Relaxed surfaces of BiCuBr4 (P4122)

Miller indices refer to the conventional cell with roughly a = 8.1 Å, c = 11.5 Å. A slab's termination, or an adsorbate's site, needn't be the most stable one. Unless it was free, the lattice is the bulk crystal's, which may come from another functional.

A (110) slab with CO added as an adsorbate (Bi8Br32CCu8O), relaxed in r2SCAN with the first 25 atoms held:
50
Lattice="11.4433 0 0 0 11.4603 0 0 0 25.9203" pbc="T T F"
Br 5.774 1.32 7.299
Br 8.496 4.097 7.342
Br 0.039 7.317 7.265
Br 8.591 10.085 7.266
Br 11.399 1.475 7.387
Br 2.82 4.356 7.438
Br 5.688 7.043 7.394
Br 2.92 10.12 7.44
Bi 5.793 9.805 7.675
Bi 2.676 1.592 7.763
Cu 7.896 1.997 8.265
Cu 9.87 0.073 8.679
Cu 4.284 5.687 8.809
Bi 0.026 7.46 9.859
Bi 8.506 4.213 10.112
Br 8.48 7.168 10.144
Br 11.437 4.32 10.192
Br 2.897 7.186 10.228
Br 11.353 10.174 10.155
Br 5.652 4.265 10.268
Br 8.578 1.275 10.399
Br 2.786 1.537 10.436
Br 5.741 9.971 10.36
Cu 1.343 3.039 11.729
Cu 7.064 8.421 11.691
Br 8.517 9.928 12.957
Br 0.047 1.464 13.051
Br 8.626 4.274 13.18
Br 5.709 7.162 13.247
Br 11.36 7.212 13.164
Br 5.647 1.31 13.26
Br 2.765 4.305 13.254
Bi 2.762 7.245 13.314
Bi 5.764 4.037 13.555
Br 2.83 10.081 13.769
Cu 9.992 5.783 14.605
Cu 4.382 0.201 15.019
Bi 8.509 9.863 15.645
Bi 0.086 1.638 15.735
Br 8.673 1.34 15.942
Br 11.339 4.369 16.031
Br 2.716 7.05 16.038
Br 8.541 7.096 15.997
Br 5.854 4.153 16.15
Br 2.908 1.688 16.175
Cu 2.516 9.494 16.206
Br 5.805 10.089 16.209
Br 11.433 10.082 16.249
C 2.975 10.17 17.827
O 3.187 10.522 18.884
